CuZn3Te4 (P-43m)

CuZn3Te4 was derived from MnZn3Te4 (P-43m; itself a constructed crystal) by replacing Mn by Cu.

The geometry is from PBEsol (our DFT code, 420 eV cutoff) under symmetry constraints. Values from the hybrid HSE06 (our DFT code), the machine-learned potential PET-OMat-S and r2SCAN (our DFT code) follow a separate relaxation.

Computing times, on virtual CPUs of a shared AMD EPYC server
Method | k-points | One run
PBEsol (our DFT code) | 6×6×3 | 2.2 min on 1 CPU
SCAN+rVV10 (VASP) | 6×6×3 | not given
r2SCAN (our DFT code) | 6×6×3 | 57 s on 2 CPUs
HSE06 (our DFT code) | 6×6×3 | 59 s on 16 CPUs
HISS (our DFT code) | 6×6×3 | 65 s on 16 CPUs
PET-OMat-S | n/a | under 1 s on 1 CPU
One run is the wall time to compute the 16-atom cell from scratch, at fixed geometry with those k-points, plus any analysis of its bands, orbitals and charges, which differs between methods.

HSE06 tends to make a metal's bands too wide and its moments too large, so a GGA is often nearer to measurement. The density of states is a broadened average over interpolated bands, and can be 20% or more from the value at the Fermi level itself.

The crystal is cubic, P-43m (No. 215), with a = 5.989 Å. Its sites are Cu 1a (0, 0, 0); Zn 3c (0, 1/2, 1/2); Te 4e (0.244, 0.244, 0.244).

At 0 K, PBEsol finds no imaginary vibration at the zone centre.

Property | PBEsol | HSE06 | PET-OMat-S | r2SCAN
Formation energy (eV/atom) | −0.272 | −0.436 | −0.346 | −0.407
Volume per atom (Å³) | 26.85 | 27.98 | 28.38 | 27.55
Bulk modulus (GPa) | 53 | n/a | 45 | 52
Density of states within 0.4 eV of E_F (states/eV per atom) | 0.42 | 0.40 | n/a | 0.45
Shear modulus (GPa) | 17 | n/a | 15 | 17
Debye temperature from elasticity (K) | 187 | n/a | 177 | 191

It has no band gap in PBEsol. It has none in HSE06 or HISS either.